Relaxed structures from a DFT study of these cases:
- a 2-atom Rh cluster on α-cristobalite SiO2(101) with 4.9 Cl per nm²
- a single Rh adatom on α-cristobalite SiO2(101) with 4.9 Cl per nm²
- a 3-atom Rh cluster on α-cristobalite SiO2(101) with 4.9 Cl per nm²
- a 4-atom Rh cluster on α-cristobalite SiO2(101) with 4.9 Cl per nm²
- a 5-atom Rh cluster on α-cristobalite SiO2(101) with 4.9 Cl per nm²
- a 6-atom Rh cluster on α-cristobalite SiO2(101) with 4.9 Cl per nm²

They can include metastable forms and reference structures, such as a clean host or a free molecule. Learned potentials proposed many of the starting structures, and made any amorphous part.

A slab (Cl8H8O56Rh5Si32, net moment 3 μB), relaxed in PBEsol with the first 40 atoms held:
109
Lattice="12.8567 0 0 -2.0524 12.6918 0 0 0 27.2" pbc="T T F"
H 7.08 2.814 2
H 3.353 5.987 2
H -0.375 9.16 2
H 8.755 12.333 2
H 1.73 0.184 2.474
H 10.859 3.357 2.474
H 7.132 6.53 2.474
H 3.405 9.703 2.474
O 5.86 1.102 3.332
O 2.133 4.275 3.332
O 11.262 7.448 3.332
O 7.535 10.621 3.332
Si 6.589 2.542 3.355
Si 2.862 5.715 3.355
Si -0.866 8.888 3.355
Si 8.264 12.061 3.355
Si 2.254 0.294 3.843
O 9.267 0.518 3.774
Si 11.383 3.467 3.843
O 5.539 3.691 3.774
Si 7.656 6.64 3.843
O 1.812 6.864 3.774
Si 3.929 9.813 3.843
O 10.941 10.037 3.774
O 0 2.816 3.898
O 9.129 5.989 3.898
O 5.402 9.162 3.898
O 1.675 12.335 3.898
Si 5.232 0.017 4.345
O 2.383 1.84 4.29
Si 1.505 3.19 4.345
O 11.512 5.013 4.29
Si 10.634 6.363 4.345
O 7.785 8.186 4.29
Si 6.907 9.536 4.345
O 4.058 11.359 4.29
O 7.806 2.578 4.414
O 4.078 5.75 4.414
O 0.351 8.923 4.414
O 9.48 12.096 4.414
Si 5.38 4.893 4.848
Si 1.65 8.063 4.849
Si 9.104 1.718 4.853
O 10.41 2.678 4.883
O 6.684 5.856 4.882
O 2.96 9.018 4.884
Si 10.783 11.238 4.861
O -0.769 12.198 4.882
O 10.681 7.011 5.834
O 6.953 10.156 5.846
O 5.239 0.624 5.856
O 1.52 3.793 5.856
O 8.889 1.112 6.339
O 5.194 4.295 6.337
O 1.452 7.439 6.337
O 10.621 10.64 6.361
Si 4.869 0.469 7.434
Si 1.187 3.568 7.431
Si 10.305 6.756 7.384
Si 6.534 9.909 7.388
O 9.715 5.265 7.519
O 5.838 8.455 7.503
O 11.15 0.619 7.607
O 0.444 2.144 7.609
O 7.495 3.864 7.596
O 2.103 11.719 7.634
Si 5.982 4.429 7.745
O 3.682 6.957 7.7
Si 9.66 1.237 7.764
Si 2.211 7.64 7.756
O -0.035 10.178 7.79
Si -1.535 10.794 7.823
O 5.463 11.025 7.847
O 3.883 1.629 7.926
O 0.131 4.729 7.893
O 9.199 7.837 7.861
O 2.391 9.198 8.123
O 9.806 2.781 8.23
O 6.093 5.982 8.22
O 6.228 0.55 8.326
O 2.501 3.72 8.341
Si 8.917 4.121 8.324
O 11.624 6.935 8.317
Si 5.139 7.269 8.327
O -1.435 12.335 8.299
Si 12.539 0.96 8.387
O 7.83 10.01 8.356
Si 1.437 10.482 8.406
O 5.191 3.566 8.847
Si -0.015 6.012 8.85
O 8.813 0.419 8.874
O 1.341 6.898 8.918
Si 9.065 9.099 8.875
O 10.427 9.966 8.891
Si 5.364 12.292 8.859
Si 3.639 2.794 9.099
Cl 12.039 1.432 10.297
Cl 8.65 4.642 10.268
Cl 4.92 7.797 10.32
Cl 2.437 1.31 10.352
Cl 1.324 10.729 10.411
Cl 4.998 11.669 10.748
Cl -0.526 5.475 10.783
Cl 8.701 8.466 10.76
Rh 4.526 3.995 10.861
Rh 3.302 6.119 10.957
Rh 2.664 2.944 11.954
Rh 1.491 5.036 11.992
Rh 3.682 4.885 13.079

A slab (Cl8H8O56Rh5Si32, net moment 3 μB), relaxed in rev-vdW-DF2 with the first 40 atoms held:
109
Lattice="12.8567 0 0 -2.0524 12.6918 0 0 0 27.2" pbc="T T F"
H 7.08 2.814 2
H 3.353 5.987 2
H -0.375 9.16 2
H 8.755 12.333 2
H 1.73 0.184 2.474
H 10.859 3.357 2.474
H 7.132 6.53 2.474
H 3.405 9.703 2.474
O 5.86 1.102 3.332
O 2.133 4.275 3.332
O 11.262 7.448 3.332
O 7.535 10.621 3.332
Si 6.589 2.542 3.355
Si 2.862 5.715 3.355
Si -0.866 8.888 3.355
Si 8.264 12.061 3.355
Si 2.254 0.294 3.843
O 9.267 0.518 3.774
Si 11.383 3.467 3.843
O 5.539 3.691 3.774
Si 7.656 6.64 3.843
O 1.812 6.864 3.774
Si 3.929 9.813 3.843
O 10.941 10.037 3.774
O 0 2.816 3.898
O 9.129 5.989 3.898
O 5.402 9.162 3.898
O 1.675 12.335 3.898
Si 5.232 0.017 4.345
O 2.383 1.84 4.29
Si 1.505 3.19 4.345
O 11.512 5.013 4.29
Si 10.634 6.363 4.345
O 7.785 8.186 4.29
Si 6.907 9.536 4.345
O 4.058 11.359 4.29
O 7.806 2.578 4.414
O 4.078 5.75 4.414
O 0.351 8.923 4.414
O 9.48 12.096 4.414
Si 9.102 1.714 4.859
O 10.411 2.677 4.892
Si 5.378 4.89 4.853
O 6.685 5.855 4.891
Si 1.648 8.06 4.855
O 2.961 9.017 4.893
Si 10.781 11.234 4.867
O -0.768 12.198 4.892
O 10.681 7.03 5.829
O 6.961 10.18 5.841
O 5.239 0.63 5.857
O 1.533 3.802 5.858
O 8.88 1.089 6.338
O 5.184 4.277 6.337
O 1.448 7.416 6.338
O 10.612 10.618 6.362
Si 4.851 0.475 7.435
Si 1.179 3.571 7.431
Si 10.29 6.765 7.376
Si 6.52 9.92 7.378
O 9.711 5.264 7.499
O 5.832 8.454 7.454
O 11.152 0.583 7.6
O 0.444 2.135 7.589
O 7.501 3.833 7.578
O 2.091 11.715 7.637
Si 5.989 4.41 7.738
O 3.688 6.921 7.705
Si 9.664 1.215 7.759
Si 2.217 7.613 7.755
O -0.031 10.14 7.781
Si -1.53 10.771 7.823
O 5.437 11.029 7.842
O 3.856 1.638 7.913
O 0.106 4.728 7.883
O 9.172 7.839 7.854
O 2.411 9.179 8.102
O 9.831 2.769 8.203
O 6.12 5.974 8.196
O 6.207 0.562 8.342
Si 8.928 4.103 8.302
O 11.608 6.949 8.319
Si 5.159 7.26 8.297
O -1.413 12.32 8.286
Si 12.549 0.941 8.37
O 2.475 3.727 8.378
O 7.807 10.016 8.367
Si 1.445 10.456 8.398
O 5.195 3.564 8.85
Si -0.036 6.012 8.847
O 8.804 0.416 8.878
O 1.334 6.885 8.924
Si 9.046 9.1 8.879
O 10.417 9.958 8.898
Si 5.346 12.296 8.864
Si 3.637 2.796 9.108
Cl 12.052 1.422 10.29
Cl 8.651 4.617 10.257
Cl 4.962 7.819 10.291
Cl 2.47 1.261 10.382
Cl 1.328 10.66 10.417
Cl -0.569 5.447 10.774
Cl 8.683 8.445 10.767
Cl 4.982 11.653 10.756
Rh 4.535 3.967 10.901
Rh 3.291 6.112 11.008
Rh 2.676 2.906 12.038
Rh 1.481 5.006 12.067
Rh 3.701 4.885 13.153

A slab (Cl8H8O56Rh6Si32), relaxed in r2SCAN+rVV10 with the first 40 atoms held:
110
Lattice="12.8567 0 0 -2.0524 12.6918 0 0 0 27.2" pbc="T T F"
H 7.08 2.814 2
H 3.353 5.987 2
H -0.375 9.16 2
H 8.755 12.333 2
H 1.73 0.184 2.474
H 10.859 3.357 2.474
H 7.132 6.53 2.474
H 3.405 9.703 2.474
O 5.86 1.102 3.332
O 2.133 4.275 3.332
O 11.262 7.448 3.332
O 7.535 10.621 3.332
Si 6.589 2.542 3.355
Si 2.862 5.715 3.355
Si -0.866 8.888 3.355
Si 8.264 12.061 3.355
Si 2.254 0.294 3.843
O 9.267 0.518 3.774
Si 11.383 3.467 3.843
O 5.539 3.691 3.774
Si 7.656 6.64 3.843
O 1.812 6.864 3.774
Si 3.929 9.813 3.843
O 10.941 10.037 3.774
O 0 2.816 3.898
O 9.129 5.989 3.898
O 5.402 9.162 3.898
O 1.675 12.335 3.898
Si 5.232 0.017 4.345
O 2.383 1.84 4.29
Si 1.505 3.19 4.345
O 11.512 5.013 4.29
Si 10.634 6.363 4.345
O 7.785 8.186 4.29
Si 6.907 9.536 4.345
O 4.058 11.359 4.29
O 7.806 2.578 4.414
O 4.078 5.75 4.414
O 0.351 8.923 4.414
O 9.48 12.096 4.414
Si 9.104 1.719 4.835
Si 5.377 4.892 4.849
Si 1.642 8.066 4.838
Si 10.786 11.242 4.828
O 10.407 2.674 4.863
O 6.681 5.847 4.867
O 2.953 9.012 4.869
O -0.777 12.205 4.857
O 5.253 0.634 5.843
O 1.586 3.829 5.825
O 10.62 6.958 5.854
O 6.961 10.112 5.862
O 8.9 1.092 6.301
O 5.2 4.293 6.337
O 1.355 7.501 6.325
O 10.669 10.606 6.293
Si 1.053 3.641 7.329
Si 4.727 0.41 7.351
O 0.177 2.298 7.398
Si 10.156 6.888 7.402
Si 6.46 9.943 7.399
O 1.856 11.702 7.391
O 5.623 8.56 7.481
O 3.537 6.998 7.628
O 0.089 4.879 7.688
O 9.344 5.515 7.65
Si 2.093 7.686 7.746
O 5.46 11.183 7.712
O 11.023 0.668 7.809
Si 9.56 1.351 7.751
O 3.715 1.595 7.767
Si 5.818 4.505 7.819
O 9.349 8.199 7.809
Si -1.657 10.959 7.769
O 7.307 3.889 7.893
O 9.741 2.94 7.997
O -0.233 10.188 8.041
O -1.367 12.539 7.954
O 2.231 9.248 8.138
O 5.884 6.064 8.21
Si 12.519 1.054 8.271
O 11.488 6.86 8.348
Si 4.956 7.371 8.322
O 5.955 0.435 8.398
O 2.268 3.654 8.388
Si 8.808 4.197 8.396
Si 1.317 10.548 8.374
O 7.612 9.976 8.506
O 8.561 0.692 8.829
Si 3.558 2.794 8.84
Si -0.101 5.992 8.829
O 10.032 10.55 8.767
Si 5.264 12.351 8.807
O 4.868 3.724 8.86
O 1.2 6.962 8.898
Si 8.951 9.199 9.079
Rh -0.586 8.499 9.852
Cl 7.705 7.534 10.21
Cl 4.49 7.889 10.227
Cl 12.526 1.467 10.252
Cl 1.545 11.278 10.288
Cl 8.88 4.338 10.417
Cl -0.296 5.016 10.619
Cl 3.281 2.104 10.715
Cl 5.096 11.602 10.674
Rh 10.403 9.775 10.787
Rh 9.589 7.601 11.567
Rh -0.007 10.017 11.649
Rh -0.908 7.078 11.833
Rh 11.054 9.004 12.979

A slab (Cl8H8O56Rh6Si32, net moment 8 μB), relaxed in r2SCAN+rVV10 with the first 40 atoms held:
110
Lattice="12.8567 0 0 -2.0524 12.6918 0 0 0 27.2" pbc="T T F"
H 7.08 2.814 2
H 3.353 5.987 2
H -0.375 9.16 2
H 8.755 12.333 2
H 1.73 0.184 2.474
H 10.859 3.357 2.474
H 7.132 6.53 2.474
H 3.405 9.703 2.474
O 5.86 1.102 3.332
O 2.133 4.275 3.332
O 11.262 7.448 3.332
O 7.535 10.621 3.332
Si 6.589 2.542 3.355
Si 2.862 5.715 3.355
Si -0.866 8.888 3.355
Si 8.264 12.061 3.355
Si 2.254 0.294 3.843
O 9.267 0.518 3.774
Si 11.383 3.467 3.843
O 5.539 3.691 3.774
Si 7.656 6.64 3.843
O 1.812 6.864 3.774
Si 3.929 9.813 3.843
O 10.941 10.037 3.774
O 0 2.816 3.898
O 9.129 5.989 3.898
O 5.402 9.162 3.898
O 1.675 12.335 3.898
Si 5.232 0.017 4.345
O 2.383 1.84 4.29
Si 1.505 3.19 4.345
O 11.512 5.013 4.29
Si 10.634 6.363 4.345
O 7.785 8.186 4.29
Si 6.907 9.536 4.345
O 4.058 11.359 4.29
O 7.806 2.578 4.414
O 4.078 5.75 4.414
O 0.351 8.923 4.414
O 9.48 12.096 4.414
Si 9.104 1.719 4.843
Si 5.376 4.892 4.842
Si 1.649 8.065 4.843
Si 10.778 11.238 4.842
O 10.407 2.675 4.865
O 6.679 5.847 4.865
O 2.952 9.021 4.864
O -0.774 12.191 4.864
O 5.253 0.65 5.831
O 1.538 3.827 5.832
O 10.668 6.98 5.837
O 6.938 10.162 5.84
O 8.914 1.112 6.324
O 5.177 4.291 6.323
O 1.459 7.461 6.325
O 10.577 10.635 6.323
Si 4.743 0.395 7.338
Si 1.03 3.566 7.341
O 0.297 2.128 7.356
O 9.412 5.321 7.422
Si 10.165 6.746 7.35
O 5.695 8.468 7.376
Si 6.437 9.899 7.351
O 1.971 11.645 7.384
O 9.137 7.926 7.742
O 11.044 0.625 7.812
Si 9.571 1.286 7.792
O 3.705 1.55 7.77
O 7.308 3.786 7.801
Si 5.835 4.449 7.791
O -0.01 4.722 7.775
O 3.585 6.961 7.823
Si 2.111 7.623 7.796
O -0.139 10.128 7.786
Si -1.608 10.797 7.785
O 5.397 11.059 7.784
O 9.721 2.845 8.174
O 5.986 6.005 8.196
O 2.262 9.181 8.192
O -1.445 12.359 8.165
Si 12.54 0.977 8.305
Si 8.79 4.149 8.333
Si 5.074 7.325 8.328
Si 1.34 10.495 8.32
O 5.999 0.463 8.35
O 2.273 3.625 8.37
O 11.413 6.808 8.37
O 7.674 9.954 8.387
O 8.587 0.542 8.829
Si 3.557 2.763 8.833
O 4.875 3.687 8.834
Si -0.166 5.937 8.834
O 1.152 6.864 8.84
Si 8.98 9.124 8.821
O 10.302 10.034 8.841
Si 5.231 12.299 8.803
Cl 12.557 1.669 10.224
Cl 5.048 7.963 10.246
Cl 1.258 11.104 10.244
Cl 8.716 4.691 10.277
Cl 8.766 8.224 10.648
Cl 3.3 2.07 10.705
Cl -0.444 5.25 10.706
Cl 4.896 11.625 10.704
Rh 9.49 12.345 11.133
Rh 7.025 12.229 11.775
Rh 8.478 10.181 12.053
Rh 10.598 0.838 13.241
Rh 9.982 11.533 13.506
Rh 7.521 11.352 14.107

A slab (Cl8H8O56Rh6Si32, net moment 8 μB), relaxed in r2SCAN+rVV10 with the first 40 atoms held:
110
Lattice="12.8567 0 0 -2.0524 12.6918 0 0 0 27.2" pbc="T T F"
H 7.08 2.814 2
H 3.353 5.987 2
H -0.375 9.16 2
H 8.755 12.333 2
H 1.73 0.184 2.474
H 10.859 3.357 2.474
H 7.132 6.53 2.474
H 3.405 9.703 2.474
O 5.86 1.102 3.332
O 2.133 4.275 3.332
O 11.262 7.448 3.332
O 7.535 10.621 3.332
Si 6.589 2.542 3.355
Si 2.862 5.715 3.355
Si -0.866 8.888 3.355
Si 8.264 12.061 3.355
Si 2.254 0.294 3.843
O 9.267 0.518 3.774
Si 11.383 3.467 3.843
O 5.539 3.691 3.774
Si 7.656 6.64 3.843
O 1.812 6.864 3.774
Si 3.929 9.813 3.843
O 10.941 10.037 3.774
O 0 2.816 3.898
O 9.129 5.989 3.898
O 5.402 9.162 3.898
O 1.675 12.335 3.898
Si 5.232 0.017 4.345
O 2.383 1.84 4.29
Si 1.505 3.19 4.345
O 11.512 5.013 4.29
Si 10.634 6.363 4.345
O 7.785 8.186 4.29
Si 6.907 9.536 4.345
O 4.058 11.359 4.29
O 7.806 2.578 4.414
O 4.078 5.75 4.414
O 0.351 8.923 4.414
O 9.48 12.096 4.414
Si 9.104 1.719 4.844
Si 5.376 4.891 4.845
Si 1.649 8.064 4.845
Si 10.778 11.237 4.846
O 10.408 2.675 4.869
O 6.681 5.847 4.868
O 2.953 9.021 4.868
O -0.774 12.193 4.868
O 5.26 0.648 5.835
O 1.538 3.833 5.831
O 10.671 6.985 5.835
O 6.938 10.165 5.838
O 8.909 1.106 6.323
O 5.173 4.285 6.325
O 1.453 7.454 6.324
O 10.573 10.642 6.331
Si 4.747 0.384 7.342
O 0.31 2.106 7.331
Si 1.03 3.557 7.338
Si 10.157 6.734 7.344
Si 6.436 9.892 7.349
O 9.418 5.3 7.401
O 5.7 8.456 7.369
O 1.976 11.632 7.377
O 9.113 7.899 7.741
O 11.041 0.611 7.815
Si 9.569 1.276 7.79
O 3.705 1.534 7.776
O 7.307 3.773 7.803
Si 5.834 4.44 7.793
O -0.021 4.696 7.79
O 3.582 6.947 7.818
Si 2.109 7.611 7.794
O -0.141 10.124 7.795
Si -1.616 10.782 7.798
O 5.389 11.043 7.792
O 9.722 2.832 8.184
O 5.988 5.995 8.204
O 2.262 9.168 8.197
O -1.466 12.34 8.213
Si 12.537 0.974 8.291
Si 8.791 4.14 8.328
Si 5.072 7.316 8.322
Si 1.343 10.485 8.319
O 5.994 0.447 8.368
O 2.268 3.612 8.374
O 11.403 6.796 8.37
O 7.674 9.953 8.385
O 8.596 0.521 8.831
Si 3.556 2.753 8.834
O 4.875 3.679 8.839
Si -0.173 5.928 8.835
O 1.149 6.849 8.837
Si 8.969 9.1 8.823
O 10.304 9.993 8.839
Si 5.231 12.283 8.812
Cl 12.546 1.755 10.186
Cl 5.039 7.962 10.239
Cl 1.277 11.104 10.242
Cl 8.724 4.702 10.267
Cl 8.716 8.212 10.644
Cl 3.296 2.062 10.709
Cl -0.452 5.265 10.717
Cl 4.954 11.633 10.731
Rh 7.312 11.951 11.449
Rh 9.74 12.629 11.595
Rh 9.106 10.182 12.027
Rh 10.148 0.778 13.363
Rh 7.479 11.03 13.773
Rh 9.871 11.711 13.899

A slab (Cl8H8O56Rh6Si32), relaxed in r2SCAN+rVV10 with the first 40 atoms held:
110
Lattice="12.8567 0 0 -2.0524 12.6918 0 0 0 27.2" pbc="T T F"
H 7.08 2.814 2
H 3.353 5.987 2
H -0.375 9.16 2
H 8.755 12.333 2
H 1.73 0.184 2.474
H 10.859 3.357 2.474
H 7.132 6.53 2.474
H 3.405 9.703 2.474
O 5.86 1.102 3.332
O 2.133 4.275 3.332
O 11.262 7.448 3.332
O 7.535 10.621 3.332
Si 6.589 2.542 3.355
Si 2.862 5.715 3.355
Si -0.866 8.888 3.355
Si 8.264 12.061 3.355
Si 2.254 0.294 3.843
O 9.267 0.518 3.774
Si 11.383 3.467 3.843
O 5.539 3.691 3.774
Si 7.656 6.64 3.843
O 1.812 6.864 3.774
Si 3.929 9.813 3.843
O 10.941 10.037 3.774
O 0 2.816 3.898
O 9.129 5.989 3.898
O 5.402 9.162 3.898
O 1.675 12.335 3.898
Si 5.232 0.017 4.345
O 2.383 1.84 4.29
Si 1.505 3.19 4.345
O 11.512 5.013 4.29
Si 10.634 6.363 4.345
O 7.785 8.186 4.29
Si 6.907 9.536 4.345
O 4.058 11.359 4.29
O 7.806 2.578 4.414
O 4.078 5.75 4.414
O 0.351 8.923 4.414
O 9.48 12.096 4.414
Si 9.103 1.72 4.835
Si 5.377 4.892 4.848
Si 1.642 8.066 4.838
Si 10.786 11.242 4.827
O 10.407 2.674 4.862
O 6.68 5.847 4.866
O 2.952 9.013 4.868
O -0.778 12.206 4.856
O 5.253 0.636 5.842
O 1.587 3.825 5.825
O 10.617 6.961 5.852
O 6.961 10.109 5.863
O 8.899 1.097 6.302
O 5.201 4.293 6.337
O 1.357 7.502 6.325
O 10.675 10.603 6.293
Si 1.058 3.647 7.331
Si 4.734 0.41 7.351
O 0.183 2.306 7.42
Si 10.159 6.885 7.401
Si 6.466 9.941 7.402
O 1.868 11.7 7.393
O 5.637 8.555 7.495
O 3.547 6.999 7.615
O 0.098 4.889 7.68
O 9.357 5.507 7.653
Si 2.102 7.684 7.743
O 5.46 11.177 7.715
O 11.03 0.667 7.797
Si 9.564 1.347 7.751
O 3.717 1.591 7.771
Si 5.823 4.5 7.818
O 9.342 8.188 7.817
Si -1.647 10.96 7.766
O 7.313 3.887 7.884
O -1.361 12.54 7.947
O 9.745 2.933 8.013
O -0.223 10.189 8.04
O 2.238 9.244 8.14
O 5.889 6.058 8.215
Si 12.522 1.05 8.272
O 11.497 6.865 8.338
Si 4.961 7.365 8.324
O 5.964 0.438 8.395
O 2.279 3.663 8.383
Si 8.812 4.194 8.397
Si 1.328 10.546 8.374
O 7.621 9.986 8.506
O 8.572 0.68 8.83
Si 3.563 2.795 8.838
Si -0.095 5.996 8.83
O 10.046 10.548 8.767
Si 5.269 12.348 8.806
O 4.879 3.715 8.86
O 1.213 6.956 8.897
Si 8.959 9.204 9.078
Rh -0.574 8.483 9.841
Cl 7.683 7.549 10.223
Cl 4.476 7.872 10.227
Cl 12.516 1.431 10.26
Cl 1.55 11.277 10.288
Cl 8.866 4.348 10.418
Cl -0.293 4.976 10.597
Cl 3.274 2.11 10.713
Cl 5.094 11.601 10.674
Rh 10.42 9.762 10.785
Rh 9.598 7.577 11.535
Rh 0.004 9.997 11.643
Rh -0.901 7.031 11.801
Rh 11.073 8.955 12.96

A slab (Cl8H8O56Rh6Si32, net moment 2 μB), relaxed in r2SCAN+rVV10 with the first 40 atoms held:
110
Lattice="12.8567 0 0 -2.0524 12.6918 0 0 0 27.2" pbc="T T F"
H 7.08 2.814 2
H 3.353 5.987 2
H -0.375 9.16 2
H 8.755 12.333 2
H 1.73 0.184 2.474
H 10.859 3.357 2.474
H 7.132 6.53 2.474
H 3.405 9.703 2.474
O 5.86 1.102 3.332
O 2.133 4.275 3.332
O 11.262 7.448 3.332
O 7.535 10.621 3.332
Si 6.589 2.542 3.355
Si 2.862 5.715 3.355
Si -0.866 8.888 3.355
Si 8.264 12.061 3.355
Si 2.254 0.294 3.843
O 9.267 0.518 3.774
Si 11.383 3.467 3.843
O 5.539 3.691 3.774
Si 7.656 6.64 3.843
O 1.812 6.864 3.774
Si 3.929 9.813 3.843
O 10.941 10.037 3.774
O 0 2.816 3.898
O 9.129 5.989 3.898
O 5.402 9.162 3.898
O 1.675 12.335 3.898
Si 5.232 0.017 4.345
O 2.383 1.84 4.29
Si 1.505 3.19 4.345
O 11.512 5.013 4.29
Si 10.634 6.363 4.345
O 7.785 8.186 4.29
Si 6.907 9.536 4.345
O 4.058 11.359 4.29
O 7.806 2.578 4.414
O 4.078 5.75 4.414
O 0.351 8.923 4.414
O 9.48 12.096 4.414
Si 1.648 8.066 4.841
Si 10.778 11.243 4.839
Si 9.113 1.721 4.856
O 10.405 2.686 4.862
Si 5.368 4.883 4.862
O 6.675 5.841 4.867
O 2.954 9.021 4.87
O -0.767 12.186 4.867
O 1.533 3.954 5.734
O 5.241 0.672 5.83
O 10.678 6.935 5.871
O 6.916 10.13 5.851
O 5.13 4.278 6.343
O 1.421 7.519 6.344
O 10.564 10.664 6.331
O 9.012 1.129 6.357
O 0.308 2.176 7.202
Si 0.97 3.641 7.192
Si 4.756 0.427 7.348
O 9.262 5.341 7.387
Si 10.152 6.694 7.388
O 5.686 8.442 7.45
Si 6.422 9.882 7.367
O 2.008 11.643 7.361
O -0.105 4.778 7.554
O 3.671 1.516 7.841
Si 2.031 7.644 7.827
O 9.202 7.944 7.788
O -0.179 10.201 7.842
Si -1.657 10.868 7.796
O 5.387 11.051 7.784
Si 9.615 1.341 7.855
O 7.182 3.753 7.892
Si 5.688 4.378 7.864
O 3.508 7 7.87
O 11.12 0.791 8.03
O 2.321 3.797 8.086
O -1.451 12.428 8.173
O 6.022 0.469 8.348
O 9.622 2.906 8.253
O 5.842 5.942 8.275
O 2.165 9.186 8.314
Si 1.318 10.545 8.298
Si -0.186 1.197 8.423
Si 8.664 4.195 8.354
Si 5.013 7.31 8.38
O 7.673 9.958 8.382
O 11.33 6.641 8.503
O 8.632 0.51 8.834
O 1.067 6.83 8.846
Si 8.983 9.139 8.847
Si 5.254 12.297 8.812
O 4.726 3.605 8.906
Si -0.216 5.731 8.886
O 10.254 10.138 8.869
Si 3.309 2.741 8.956
Rh 2.011 0.866 9.72
Rh 2.03 5.045 9.875
Cl 1.277 11.35 10.211
Cl 8.605 4.881 10.258
Cl 4.949 7.922 10.31
Rh -0.005 1.97 10.571
Cl 8.73 8.457 10.726
Cl 4.953 11.621 10.694
Rh -0.243 4.475 10.802
Rh 2.316 2.958 11.122
Cl 11.092 2.911 11.81
Cl -0.236 6.498 12.05
Rh 1.747 5.295 12.295
Cl 3.782 4.184 12.451

A slab (Cl8H8O56Rh6Si32), relaxed in PBEsol with the first 40 atoms held:
110
Lattice="12.8567 0 0 -2.0524 12.6918 0 0 0 27.2" pbc="T T F"
H 7.08 2.814 2
H 3.353 5.987 2
H -0.375 9.16 2
H 8.755 12.333 2
H 1.73 0.184 2.474
H 10.859 3.357 2.474
H 7.132 6.53 2.474
H 3.405 9.703 2.474
O 5.86 1.102 3.332
O 2.133 4.275 3.332
O 11.262 7.448 3.332
O 7.535 10.621 3.332
Si 6.589 2.542 3.355
Si 2.862 5.715 3.355
Si -0.866 8.888 3.355
Si 8.264 12.061 3.355
Si 2.254 0.294 3.843
O 9.267 0.518 3.774
Si 11.383 3.467 3.843
O 5.539 3.691 3.774
Si 7.656 6.64 3.843
O 1.812 6.864 3.774
Si 3.929 9.813 3.843
O 10.941 10.037 3.774
O 0 2.816 3.898
O 9.129 5.989 3.898
O 5.402 9.162 3.898
O 1.675 12.335 3.898
Si 5.232 0.017 4.345
O 2.383 1.84 4.29
Si 1.505 3.19 4.345
O 11.512 5.013 4.29
Si 10.634 6.363 4.345
O 7.785 8.186 4.29
Si 6.907 9.536 4.345
O 4.058 11.359 4.29
O 7.806 2.578 4.414
O 4.078 5.75 4.414
O 0.351 8.923 4.414
O 9.48 12.096 4.414
Si 9.107 1.719 4.848
Si 1.646 8.065 4.85
Si 10.789 11.241 4.84
O 10.413 2.677 4.88
Si 5.381 4.892 4.86
O 6.687 5.849 4.882
O 2.959 9.015 4.884
O -0.772 12.208 4.875
O 1.572 3.823 5.839
O 5.245 0.604 5.863
O 10.609 6.965 5.857
O 6.97 10.105 5.875
O 8.907 1.104 6.329
O 1.368 7.5 6.346
O 10.673 10.604 6.314
O 5.203 4.301 6.36
Si 4.73 0.392 7.385
Si 1.058 3.654 7.362
Si 10.162 6.884 7.414
Si 6.48 9.933 7.423
O 0.182 2.306 7.459
O 5.644 8.545 7.507
O 1.842 11.694 7.477
O 3.566 6.972 7.647
O 0.102 4.9 7.737
O 9.383 5.491 7.68
O 5.465 11.171 7.734
O 11.037 0.647 7.844
Si 9.572 1.343 7.789
O 3.723 1.598 7.783
Si 5.837 4.5 7.845
Si 2.124 7.681 7.768
O 9.315 8.174 7.835
Si -1.65 10.954 7.798
O 7.327 3.87 7.904
O -1.343 12.535 7.998
O 9.769 2.928 8.082
O -0.23 10.155 8.077
O 2.281 9.245 8.166
Si 12.531 1.048 8.327
O 5.931 6.059 8.265
O 11.521 6.902 8.332
O 5.966 0.436 8.431
O 2.292 3.674 8.411
Si 8.821 4.19 8.445
Si 4.979 7.36 8.363
O 7.624 9.98 8.549
Si 1.323 10.514 8.456
O 10.035 10.541 8.804
Si 5.272 12.335 8.842
O 8.577 0.675 8.876
Si 3.574 2.794 8.867
O 4.896 3.719 8.904
Si -0.09 6.022 8.892
O 1.246 6.965 8.947
Si 8.956 9.17 9.127
Rh -0.528 8.474 9.799
Cl 12.534 1.439 10.316
Cl 7.68 7.595 10.333
Cl 4.509 7.87 10.27
Cl 1.56 11.22 10.388
Cl 8.843 4.383 10.465
Cl 3.287 2.1 10.744
Cl -0.287 4.983 10.657
Cl 5.09 11.595 10.716
Rh 10.473 9.731 10.777
Rh 9.648 7.541 11.487
Rh 0.055 9.922 11.655
Rh -0.85 7.019 11.769
Rh 11.101 8.914 12.939
